Relaxed structures: In0.1875Al0.25Ga0.5625N/GaN on GaN(0001)

Each layer is strained to the substrate's lattice, and an alloy is one quasirandom cell.

A superlattice of the two layers (Al5Ga39In4N48), relaxed in r2SCAN:
96
Lattice="6.364 0 0 -3.182 5.5114 0 0 0 31.3705" pbc="T T T"
N 3.178 1.729 0.625
N 1.46 4.628 0.639
N 0 1.88 0.716
N -1.468 4.63 0.655
Ga 1.6 0.916 1.342
Ga 4.761 0.912 1.323
Al 0.001 3.692 1.316
In 3.174 3.679 1.354
N 0.011 3.689 3.225
N 1.603 0.922 3.328
N 4.767 0.913 3.286
N 3.173 3.678 3.464
Ga -0.013 1.86 3.911
Ga 3.205 1.832 4.008
Ga -1.563 4.581 3.968
Ga 1.567 4.604 4
N -0.128 1.884 5.845
N -1.599 4.471 5.898
N 3.309 1.901 5.965
N 1.612 4.619 5.972
Al 3.196 3.691 6.541
In 1.565 0.922 6.6
Al 4.799 0.929 6.56
Ga -0.003 3.661 6.593
N 3.195 3.798 8.441
N 4.927 0.904 8.454
N 0.007 3.624 8.571
N 1.467 0.899 8.704
In 3.228 1.855 9.237
Ga -1.579 4.587 9.229
Ga 1.598 4.617 9.163
Al -0.013 1.838 9.255
N 1.462 4.633 11.131
N -0.019 1.88 11.187
N -1.473 4.612 11.178
N 3.185 1.74 11.332
Al 0.001 3.68 11.833
Ga 1.57 0.905 11.87
Ga 4.783 0.902 11.898
In 3.166 3.716 11.943
N 1.579 0.9 13.845
N 0.006 3.667 13.766
N 4.784 0.896 13.861
N 3.181 3.667 14.044
Ga 0.002 1.838 14.492
Ga 3.18 1.799 14.523
Ga -1.561 4.587 14.532
Ga 1.564 4.584 14.546
N 0 1.834 16.455
N 3.181 1.813 16.476
N -1.575 4.586 16.481
N 1.575 4.586 16.49
Ga 1.588 0.911 17.118
Ga 4.775 0.912 17.119
Ga -0.001 3.66 17.135
Ga 3.183 3.662 17.093
N 1.587 0.913 19.069
N 4.774 0.914 19.069
N -0.002 3.665 19.08
N 3.181 3.668 19.054
Ga -0.001 1.83 19.718
Ga 3.18 1.833 19.705
Ga -1.596 4.586 19.708
Ga 1.593 4.586 19.707
N -0.003 1.833 21.667
N 3.179 1.835 21.658
N -1.595 4.59 21.66
N 1.589 4.59 21.659
Ga 1.59 0.915 22.302
Ga 4.768 0.915 22.302
Ga -0.003 3.673 22.301
Ga 3.179 3.671 22.302
N 1.588 0.918 24.254
N 4.766 0.917 24.254
N -0.005 3.676 24.253
N 3.177 3.673 24.254
Ga -0.005 1.837 24.888
Ga 3.177 1.838 24.9
Ga -1.597 4.592 24.896
Ga 1.587 4.592 24.898
N -0.005 1.839 26.835
N -1.598 4.594 26.849
N 3.177 1.841 26.855
N 1.588 4.594 26.851
Ga 1.58 0.922 27.485
Ga 4.774 0.923 27.486
Ga -0.006 3.671 27.482
Ga 3.178 3.678 27.503
N 1.576 0.925 29.435
N 4.779 0.927 29.435
N -0.006 3.668 29.427
N 3.179 3.679 29.468
Ga -0.003 1.844 30.109
Ga 3.176 1.822 30.066
Ga -1.577 4.605 30.083
Ga 1.568 4.604 30.074
